Relaxed surfaces of CrV3Cu2S8 (R-3m)

Miller indices refer to the conventional cell with roughly a = 6.9 Å, c = 17.0 Å. A slab's termination, or an adsorbate's site, needn't be the most stable one. Unless it was free, the lattice is the bulk crystal's, which may come from another functional.

A (01-12) slab (3 Cr, 6 Cu, 24 S and 9 V atoms, net moment 21 μB), relaxed in r2SCAN+rVV10 with the first 14 atoms held:
42
Lattice="6.8364 0 0 0 7.0394 0 0 0 28.0791" pbc="T T F"
Cu 3.418 5.758 12.182
S 0 0.578 13.314
S 0 3.948 13.34
S 3.418 0.572 13.438
V 1.709 2.26 13.389
V 5.127 2.26 13.389
S 3.418 3.942 13.464
Cu 0 5.802 14.596
V 3.418 0.6 15.84
S 1.801 2.371 15.784
S 5.035 2.371 15.784
Cr 3.418 4.12 15.84
S 1.801 5.869 15.897
S 5.035 5.869 15.897
S 0 0.098 8.312
S 3.418 0.252 8.253
S 3.418 4.062 8.275
S 0 4.204 8.355
V 1.86 5.68 8.756
V 4.977 5.68 8.756
Cu 0 2.144 8.974
Cu 3.418 2.151 9.493
Cr 0 0.407 10.945
S 1.631 2.171 10.9
S 5.206 2.171 10.9
V 0 3.942 10.871
S 1.617 5.725 10.969
S 5.22 5.725 10.969
Cu 0 2.417 17.027
S 0 4.349 18.144
S 0 0.546 18.228
S 3.418 4.265 18.232
S 3.418 0.711 18.295
V 1.852 6.018 18.327
V 4.985 6.018 18.327
Cu 3.418 2.532 19.697
V 0 4.217 20.32
Cr 0 0.807 20.467
S 1.553 5.986 20.672
S 5.283 5.986 20.672
S 1.524 2.56 20.881
S 5.312 2.56 20.881

A (11-23) slab (4 Cr, 8 Cu, 32 S and 12 V atoms, net moment 28 μB), relaxed in r2SCAN+rVV10 with the first 22 atoms held:
56
Lattice="7.0394 0 0 3.3196 11.3661 0 0 0 26.3306" pbc="T T F"
Cr 3.72 0.97 11.01
V 7.24 0.97 11.01
V 8.899 6.653 11.01
Cu 5.402 4.59 11.361
S 1.971 2.453 11.656
S 5.469 2.404 11.758
S 3.542 8.162 11.815
S 7.212 8.173 11.791
V 8.899 9.737 12.484
S 1.971 5.703 13.21
S 3.548 11.3 13.177
S 7.218 11.311 13.153
S 5.469 5.654 13.312
Cu 2.038 3.517 13.607
V 5.58 1.454 13.958
Cr 3.72 7.137 13.958
V 7.24 7.137 13.958
Cu 5.402 10.758 14.31
S 9.01 8.621 14.605
S 3.892 2.975 14.74
S 5.469 8.572 14.707
S 7.261 2.964 14.763
S 5.255 4.887 7.103
S 6.349 10.546 7.134
S 1.832 4.726 7.358
Cu 5.579 2.939 8.002
Cr 7.008 6.042 8.184
V 3.557 6.038 8.319
V 2.214 0.551 8.502
S 5.269 7.604 8.544
S 7.36 1.807 8.63
Cu 7.859 9.708 8.57
S 8.766 7.607 8.711
S 3.738 2.079 8.878
V 1.869 3.555 9.433
S 7.243 5.075 10.231
S 3.532 5.079 10.315
S 8.772 10.823 10.322
S 5.316 10.799 10.368
Cu 5.364 8.543 10.563
V 5.629 4.563 15.504
S 3.89 6.078 16.134
S 2.188 0.502 16.209
S 7.247 6.154 16.239
S 5.572 0.507 16.266
Cu 8.75 9.641 16.611
V 3.989 2.19 16.761
V 5.499 7.691 16.75
Cu 2.056 5.163 16.908
Cr 7.438 1.885 17.006
S 3.628 8.905 17.615
S 5.699 3.418 17.657
S 2.23 3.202 17.84
V 5.08 10.488 17.894
S 6.916 9.241 17.979
S 0.908 0.553 19.176

A (02-21) slab (4 Cr, 8 Cu, 32 S and 12 V atoms, net moment 28 μB), relaxed in r2SCAN+rVV10 with the first 22 atoms held:
56
Lattice="6.8364 0 0 -3.4182 11.8234 0 0 0 26.2349" pbc="T T F"
V 1.709 2.709 10.984
V 5.127 2.709 10.984
V 3.418 8.621 10.984
Cu 0 10.809 11.355
S 0 1.147 11.613
S 3.418 1.193 11.729
S -1.801 7.032 11.77
S 1.801 7.032 11.77
Cr 3.418 5.418 12.444
S 1.801 3.803 13.117
S 5.035 3.803 13.117
S 3.418 9.642 13.159
S 0 9.688 13.274
Cu 0 0.027 13.533
V 3.418 2.215 13.903
V -1.709 8.126 13.903
V 1.709 8.126 13.903
Cu 0 4.403 14.274
S 3.418 6.565 14.532
S 0 6.611 14.647
S 1.801 0.627 14.689
S 5.035 0.627 14.689
S 1.094 4.527 7.138
S -0.053 10.376 7.051
S 3.388 10.537 7.352
Cu 3.587 0.516 7.974
V -1.696 9.234 8.31
V 1.594 9.326 8.325
V 0.287 3.116 8.474
S -0.026 7.636 8.533
S 5.298 1.766 8.609
Cu 2.533 5.477 8.58
S 3.297 7.658 8.694
S 1.796 1.533 8.838
Cr 0.016 0.034 9.418
S 0.009 4.284 10.325
S 3.414 4.304 10.3
S -1.831 10.281 10.277
S 1.826 10.324 10.294
Cu 0.004 6.569 10.514
Cr 0.038 10.829 15.436
S 3.316 3.303 16.102
S -1.582 9.216 16.115
S 0.08 3.189 16.151
S 1.58 9.163 16.17
Cu 3.161 5.574 16.549
V 1.866 1.521 16.669
V -0.057 7.45 16.696
Cu 3.415 10.2 16.829
V 5.029 1.889 16.923
S 3.471 0.199 17.582
S 0.09 0.433 17.596
S 4.991 6.348 17.651
Cr -0.485 4.583 17.821
S 1.332 6.005 17.84
S 5.34 2.994 18.93

A (01-15) slab (4 Cr, 8 Cu, 32 S and 12 V atoms, net moment 28 μB), relaxed in r2SCAN+rVV10 with the first 22 atoms held:
56
Lattice="6.8364 0 0 3.4182 11.4605 0 0 0 26.6046" pbc="T T F"
V 1.709 3.163 11.09
V 5.127 3.163 11.09
Cr 6.836 8.894 11.09
Cu 3.418 6.841 11.496
S 6.836 4.71 11.768
S 3.418 4.651 11.878
S 5.219 10.45 11.889
S 8.454 10.45 11.889
V 3.418 0.615 12.596
S 1.801 2.239 13.302
S 5.035 2.239 13.302
S 6.836 8.038 13.314
S 3.418 7.98 13.424
Cu 6.836 5.849 13.696
Cr 3.418 3.796 14.101
V 5.127 9.526 14.101
V 8.545 9.526 14.101
Cu 6.836 1.743 14.507
S 6.836 11.073 14.779
S 1.801 5.353 14.901
S 5.035 5.353 14.901
S 3.418 11.014 14.889
S 1.197 1.198 7.002
S 3.367 7.163 7.091
S 6.814 6.938 7.41
Cu 3.637 5.252 8.09
Cr 7.234 2.598 8.368
V 5.022 8.154 8.385
V 8.56 8.255 8.395
Cu 2.544 0.513 8.6
S 3.394 9.831 8.625
S 5.328 3.961 8.71
S 6.731 9.815 8.752
S 1.798 4.262 8.904
V 6.795 5.704 9.444
S 3.402 1.601 10.4
S 6.848 1.634 10.357
S 5.233 7.265 10.403
S 8.422 7.283 10.382
Cu 3.42 10.854 10.62
V 3.494 6.915 15.708
S 8.697 8.578 16.333
S 3.357 2.897 16.37
S 6.865 2.948 16.36
S 5.037 8.637 16.399
Cu 3.148 0.685 16.747
V 1.877 4.606 16.963
V 5.04 4.41 17.139
Cu 6.862 7.647 17.077
Cr 3.385 10.243 17.051
S 3.459 5.969 17.918
S 8.387 11.459 17.865
S 6.943 5.669 17.968
V 6.403 1.613 18.068
S 1.395 0.361 18.196
S 5.555 3.061 19.332
